Relaxed crystal structures

BaEuNb2O6 (P4/mmm), relaxed in r2SCAN:
{"group": "P4/mmm", "cell": {"a": 5.756, "c": 4.054}, "sites": [["Ba", "1a", 0, 0, 0], ["Eu", "1c", 0.5, 0.5, 0], ["Nb", "2e", 0, 0.5, 0.5], ["O", "2f", 0, 0.5, 0], ["O", "4k", 0.2545, 0.2545, 0.5]]}

EuNbO4 (C2/c), relaxed in HSE06:
{"group": "I2/a", "cell": {"a": 5.119, "b": 11.117, "c": 5.376, "beta": 94.35}, "sites": [["Eu", "4e", 0.25, 0.6288, 0], ["Nb", "4e", 0.25, 0.1056, 0], ["O", "8f", 0.0465, 0.0319, 0.2419], ["O", "8f", 0.4933, 0.2083, 0.155]]}

EuNbO4 (I41/a), relaxed in HSE06:
{"group": "I4_1/a", "origin": 2, "cell": {"a": 5.258, "c": 11.146}, "sites": [["Eu", "4b", 0, 0.25, 0.625], ["Nb", "4a", 0, 0.25, 0.125], ["O", "16f", 0.1711, 0.0037, 0.2135]]}

Eu5Nb4VO20 (I41/a), relaxed in r2SCAN:
{"group": "I4_1/a", "origin": 2, "cell": {"a": 11.72, "c": 11.181}, "sites": [["V", "4a", 0, 0.25, 0.125], ["Eu", "4b", 0, 0.25, 0.625], ["Nb", "16f", 0.201, 0.853, 0.13], ["Eu", "16f", 0.2014, 0.8465, 0.626], ["O", "16f", 0.941, 0.1413, 0.2097], ["O", "16f", 0.1363, 0.7305, 0.2148], ["O", "16f", 0.2706, 0.9708, 0.2163], ["O", "16f", 0.3171, 0.7899, 0.0356], ["O", "16f", 0.0855, 0.922, 0.0426]]}

EuTiNbO6 (P212121), relaxed in r2SCAN:
{"group": "P2_12_12_1", "cell": {"a": 11.036, "b": 7.432, "c": 5.289}, "sites": [["Eu", "4a", 0.4582, 0.2461, 0.2945], ["Nb", "4a", 0.3605, 0.5069, 0.7835], ["Ti", "4a", 0.3503, 0.9928, 0.7848], ["O", "4a", 0.2911, 0.4365, 0.1301], ["O", "4a", 0.2882, 0.0612, 0.121], ["O", "4a", 0.5264, 0.4624, 0.9813], ["O", "4a", 0.5281, 0.0386, 0.9921], ["O", "4a", 0.6197, 0.2518, 0.5844], ["O", "4a", 0.3554, 0.2494, 0.6976]]}

Eu2ZrNb2O10 (I41/a), relaxed in r2SCAN:
{"group": "I4_1/a", "origin": 2, "cell": {"a": 11.651, "c": 11.006}, "sites": [["Zr", "4a", 0, 0.25, 0.125], ["Zr", "4b", 0, 0.25, 0.625], ["Nb", "16f", 0.1977, 0.8418, 0.1125], ["Eu", "16f", 0.1968, 0.8558, 0.6243], ["O", "16f", 0.9449, 0.1148, 0.2246], ["O", "16f", 0.128, 0.7375, 0.2165], ["O", "16f", 0.2439, 0.9631, 0.2151], ["O", "16f", 0.3327, 0.77, 0.0502], ["O", "16f", 0.0736, 0.9088, 0.0277]]}

Eu5Nb4SbO20 (I41/a), relaxed in r2SCAN:
{"group": "I4_1/a", "origin": 2, "cell": {"a": 11.792, "c": 11.133}, "sites": [["Sb", "4a", 0, 0.25, 0.125], ["Eu", "4b", 0, 0.25, 0.625], ["Nb", "16f", 0.2, 0.8498, 0.124], ["Eu", "16f", 0.199, 0.85, 0.6249], ["O", "16f", 0.9391, 0.1289, 0.2165], ["O", "16f", 0.1367, 0.732, 0.2147], ["O", "16f", 0.2639, 0.9682, 0.2138], ["O", "16f", 0.3192, 0.7863, 0.0353], ["O", "16f", 0.0813, 0.9148, 0.0354]]}

Eu5Nb4MoO20 (C2/c), relaxed in r2SCAN:
{"group": "C2/c", "cell": {"a": 16.353, "b": 11.25, "c": 11.754, "beta": 133.4}, "sites": [["Eu", "4e", 0, 0.1273, 0.25], ["Eu", "8f", 0.0982, 0.3728, 0.5468], ["Eu", "8f", 0.199, 0.1259, 0.851], ["Nb", "8f", 0.103, 0.1117, 0.0539], ["Nb", "8f", 0.2009, 0.3807, 0.346], ["Mo", "4e", 0, 0.6146, 0.25], ["O", "8f", 0.0222, 0.0345, 0.6332], ["O", "8f", 0.0368, 0.2112, 0.0977], ["O", "8f", 0.062, 0.2926, 0.705], ["O", "8f", 0.0783, 0.4662, 0.1672], ["O", "8f", 0.116, 0.4619, 0.9263], ["O", "8f", 0.1344, 0.2905, 0.3969], ["O", "8f", 0.1673, 0.2086, 0.0052], ["O", "8f", 0.1806, 0.0343, 0.472], ["O", "8f", 0.2253, 0.031, 0.2396], ["O", "8f", 0.2305, 0.2139, 0.6976]]}

Eu5Nb4TcO20 (C2/c), relaxed in r2SCAN:
{"group": "C2/c", "cell": {"a": 16.11, "b": 11.254, "c": 11.699, "beta": 132.41}, "sites": [["Eu", "4e", 0, 0.13, 0.25], ["Eu", "8f", 0.0984, 0.373, 0.5489], ["Eu", "8f", 0.1961, 0.1294, 0.8485], ["Nb", "8f", 0.1031, 0.1066, 0.0547], ["Nb", "8f", 0.2018, 0.385, 0.3466], ["Tc", "4e", 0, 0.6032, 0.25], ["O", "8f", 0.024, 0.0328, 0.6329], ["O", "8f", 0.0363, 0.2108, 0.0953], ["O", "8f", 0.0612, 0.2957, 0.7077], ["O", "8f", 0.0731, 0.4696, 0.1708], ["O", "8f", 0.1205, 0.4582, 0.931], ["O", "8f", 0.134, 0.2932, 0.3956], ["O", "8f", 0.1703, 0.2048, 0.0106], ["O", "8f", 0.1785, 0.0353, 0.4695], ["O", "8f", 0.2286, 0.027, 0.2389], ["O", "8f", 0.2308, 0.2144, 0.6961]]}

Eu5Nb4O16(AsO4) (I41/a), relaxed in r2SCAN:
{"group": "I4_1/a", "origin": 2, "cell": {"a": 11.713, "c": 11.177}, "sites": [["As", "4a", 0, 0.25, 0.125], ["Eu", "4b", 0, 0.25, 0.625], ["Nb", "16f", 0.2011, 0.8532, 0.1295], ["Eu", "16f", 0.2005, 0.8461, 0.6267], ["O", "16f", 0.9438, 0.1418, 0.2089], ["O", "16f", 0.1363, 0.731, 0.2145], ["O", "16f", 0.2714, 0.9707, 0.2162], ["O", "16f", 0.3173, 0.7897, 0.0356], ["O", "16f", 0.0855, 0.9234, 0.0428]]}

Eu2Nb2O7 (Fd-3m), relaxed in r2SCAN:
{"group": "Fd-3m", "origin": 2, "cell": {"a": 10.584}, "sites": [["Eu", "16d", 0.5, 0.5, 0.5], ["Nb", "16c", 0, 0, 0], ["O", "48f", 0.3185, 0.125, 0.125], ["O", "8b", 0.375, 0.375, 0.375]]}

Eu5Nb4O16(AsO4) (C2/c), relaxed in r2SCAN:
{"group": "I2/a", "cell": {"a": 5.137, "b": 11.165, "c": 26.576, "beta": 93.25}, "sites": [["As", "4e", 0.25, 0.1262, 0], ["Nb", "8f", 0.2566, 0.1058, 0.1979], ["Nb", "8f", 0.2463, 0.1099, 0.399], ["Eu", "4e", 0.25, 0.6255, 0], ["Eu", "8f", 0.252, 0.629, 0.2003], ["Eu", "8f", 0.2338, 0.6266, 0.4033], ["O", "8f", 0.1218, 0.0475, 0.0475], ["O", "8f", 0.0514, 0.0329, 0.2473], ["O", "8f", 0.0543, 0.0335, 0.4488], ["O", "8f", 0.0518, 0.0297, 0.6494], ["O", "8f", 0.0268, 0.0293, 0.8503], ["O", "8f", 0.4934, 0.2091, 0.0286], ["O", "8f", 0.4955, 0.2079, 0.2308], ["O", "8f", 0.4992, 0.2058, 0.4311], ["O", "8f", 0.5002, 0.2125, 0.6308], ["O", "8f", 0.4843, 0.21, 0.833]]}

Eu5Nb4O16(AsO4) (C2/c), relaxed in r2SCAN:
{"group": "C2/c", "cell": {"a": 16.549, "b": 11.171, "c": 11.432, "beta": 133.55}, "sites": [["Eu", "4e", 0, 0.1231, 0.25], ["Eu", "8f", 0.1023, 0.3753, 0.1513], ["Eu", "8f", 0.2007, 0.1216, 0.0511], ["Nb", "8f", 0.0958, 0.1363, 0.6445], ["Nb", "8f", 0.1997, 0.3646, 0.5488], ["As", "4e", 0, 0.6273, 0.25], ["O", "8f", 0.0174, 0.4572, 0.8901], ["O", "8f", 0.0448, 0.2079, 0.9824], ["O", "8f", 0.0634, 0.2841, 0.4397], ["O", "8f", 0.0862, 0.0387, 0.5038], ["O", "8f", 0.1143, 0.0409, 0.7948], ["O", "8f", 0.1184, 0.2894, 0.8429], ["O", "8f", 0.1646, 0.2181, 0.3414], ["O", "8f", 0.1881, 0.4589, 0.4046], ["O", "8f", 0.215, 0.4622, 0.6948], ["O", "8f", 0.2328, 0.2192, 0.7603]]}

Eu2ZrNb2O10 (C2/c), relaxed in r2SCAN:
{"group": "I2/a", "cell": {"a": 5.134, "b": 10.945, "c": 26.737, "beta": 94.58}, "sites": [["Zr", "4e", 0.25, 0.1024, 0], ["Nb", "8f", 0.2451, 0.1075, 0.2007], ["Nb", "8f", 0.2429, 0.1047, 0.404], ["Zr", "4e", 0.25, 0.6383, 0], ["Eu", "8f", 0.2513, 0.6285, 0.1988], ["Eu", "8f", 0.258, 0.6283, 0.4012], ["O", "8f", 0.0107, 0.0229, 0.0489], ["O", "8f", 0.0438, 0.0311, 0.2501], ["O", "8f", 0.0394, 0.0284, 0.4538], ["O", "8f", 0.0436, 0.0301, 0.6434], ["O", "8f", 0.0492, 0.0314, 0.8468], ["O", "8f", 0.5172, 0.2276, 0.0304], ["O", "8f", 0.4919, 0.2125, 0.2319], ["O", "8f", 0.5005, 0.2058, 0.436], ["O", "8f", 0.4841, 0.2104, 0.6305], ["O", "8f", 0.4948, 0.212, 0.8325]]}

Eu2ZrNb2O10 (C2/c), relaxed in r2SCAN:
{"group": "I2/a", "cell": {"a": 5.15, "b": 55.072, "c": 5.297, "beta": 93.39}, "sites": [["Zr", "4e", 0.25, 0.0213, 0], ["Nb", "4e", 0.25, 0.2214, 0], ["Nb", "4e", 0.25, 0.4248, 0], ["Nb", "4e", 0.25, 0.62, 0], ["Nb", "4e", 0.25, 0.8229, 0], ["Eu", "4e", 0.25, 0.1238, 0], ["Eu", "4e", 0.25, 0.3267, 0], ["Zr", "4e", 0.25, 0.5244, 0], ["Eu", "4e", 0.25, 0.7252, 0], ["Eu", "4e", 0.25, 0.928, 0], ["O", "8f", -0.0017, 0.0063, 0.2551], ["O", "8f", 0.0498, 0.2056, 0.2438], ["O", "8f", 0.0512, 0.4084, 0.2374], ["O", "8f", 0.0518, 0.6042, 0.2457], ["O", "8f", 0.0499, 0.8071, 0.2439], ["O", "8f", 0.5259, 0.0406, 0.2011], ["O", "8f", 0.493, 0.242, 0.1598], ["O", "8f", 0.481, 0.4457, 0.1775], ["O", "8f", 0.4931, 0.6405, 0.1599], ["O", "8f", 0.4933, 0.8434, 0.1596]]}
